Relaxed crystal structures

Ba2Mn(OH)6 (P21/c), relaxed in r2SCAN+U:
{"group": "P2_1/c", "cell": {"a": 6.031, "b": 6.395, "c": 10.409, "beta": 124.83}, "sites": [["Ba", "4e", 0.27, 0.0619, 0.7467], ["Mn", "2a", 0, 0, 0], ["O", "4e", 0.1671, 0.0198, 0.2493], ["O", "4e", 0.2226, 0.7205, 0.0379], ["O", "4e", 0.3598, 0.2138, 0.0458], ["H", "4e", 0.3175, 0.5733, 0.8154], ["H", "4e", 0.3157, 0.7109, -0.0127], ["H", "4e", 0.284, 0.174, 0.4697]]}

Ca2Mn(OH)6 (P21/c), relaxed in r2SCAN+U:
{"group": "P2_1/c", "cell": {"a": 5.6, "b": 5.934, "c": 9.816, "beta": 123.23}, "sites": [["Ca", "4e", 0.2985, 0.0732, 0.7533], ["Mn", "2a", 0, 0, 0], ["O", "4e", 0.1097, 0.0556, 0.2532], ["O", "4e", 0.262, 0.7115, 0.0775], ["O", "4e", 0.3878, 0.214, 0.0703], ["H", "4e", 0.262, 0.5551, 0.8052], ["H", "4e", 0.3084, 0.683, -0.0021], ["H", "4e", 0.2881, 0.189, 0.4752]]}

Sr2Mn(OH)6 (P21/c), relaxed in r2SCAN+U:
{"group": "P2_1/c", "cell": {"a": 5.802, "b": 6.238, "c": 9.996, "beta": 125}, "sites": [["Sr", "4e", 0.2799, 0.0744, 0.747], ["Mn", "2a", 0, 0, 0], ["O", "4e", 0.1428, 0.0354, 0.2546], ["O", "4e", 0.229, 0.711, 0.0532], ["O", "4e", 0.3812, 0.2081, 0.0577], ["H", "4e", 0.2947, 0.5673, 0.8146], ["H", "4e", 0.309, 0.6996, 0.9914], ["H", "4e", 0.287, 0.1856, 0.4713]]}

Ca2Ni(OH)6 (P21/c), relaxed in r2SCAN+U:
{"group": "P2_1/c", "cell": {"a": 5.495, "b": 5.897, "c": 9.634, "beta": 124.99}, "sites": [["Ca", "4e", 0.2872, 0.08, 0.7451], ["Ni", "2a", 0, 0, 0], ["O", "4e", 0.1171, 0.0432, 0.2476], ["O", "4e", 0.2399, 0.7114, 0.0641], ["O", "4e", 0.3796, 0.2037, 0.0642], ["H", "4e", 0.2766, 0.5668, 0.8068], ["H", "4e", 0.3065, 0.7035, 0.9908], ["H", "4e", 0.2749, 0.1942, 0.4679]]}

Ra2Mn(OH)6 (P21/c), relaxed in r2SCAN+U:
{"group": "P2_1/c", "cell": {"a": 6.157, "b": 6.439, "c": 10.658, "beta": 124.75}, "sites": [["Ra", "4e", 0.2646, 0.0534, 0.7468], ["Mn", "2a", 0, 0, 0], ["O", "4e", 0.1766, 0.0139, 0.2459], ["O", "4e", 0.2226, 0.7261, 0.0308], ["O", "4e", 0.3458, 0.2175, 0.0407], ["H", "4e", 0.328, 0.5719, 0.8154], ["H", "4e", 0.3197, 0.7151, -0.0149], ["H", "4e", 0.2811, 0.1677, 0.4695]]}

Sr2Cu(OH)6 (P21/c), relaxed in r2SCAN+U:
{"group": "P2_1/c", "cell": {"a": 5.749, "b": 6.198, "c": 9.673, "beta": 124.34}, "sites": [["Sr", "4e", 0.2888, 0.076, 0.7486], ["Cu", "2a", 0, 0, 0], ["O", "4e", 0.1268, 0.0327, 0.2347], ["O", "4e", 0.1985, 0.7245, 0.0463], ["O", "4e", 0.4434, 0.2374, 0.0648], ["H", "4e", 0.2707, 0.5777, 0.7998], ["H", "4e", 0.2864, 0.7258, -0.0156], ["H", "4e", 0.3174, 0.1651, 0.4748]]}

Ba2Ni(OH)6 (P21/c), relaxed in r2SCAN+U:
{"group": "P2_1/c", "cell": {"a": 5.988, "b": 6.258, "c": 10.329, "beta": 125.09}, "sites": [["Ba", "4e", 0.2686, 0.0636, 0.7474], ["Ni", "2a", 0, 0, 0], ["O", "4e", 0.1636, 0.0116, 0.2415], ["O", "4e", 0.2187, 0.7266, 0.0357], ["O", "4e", 0.3413, 0.2055, 0.0421], ["H", "4e", 0.3197, 0.5801, 0.8075], ["H", "4e", 0.305, 0.722, 0.9805], ["H", "4e", 0.2674, 0.1761, 0.4686]]}
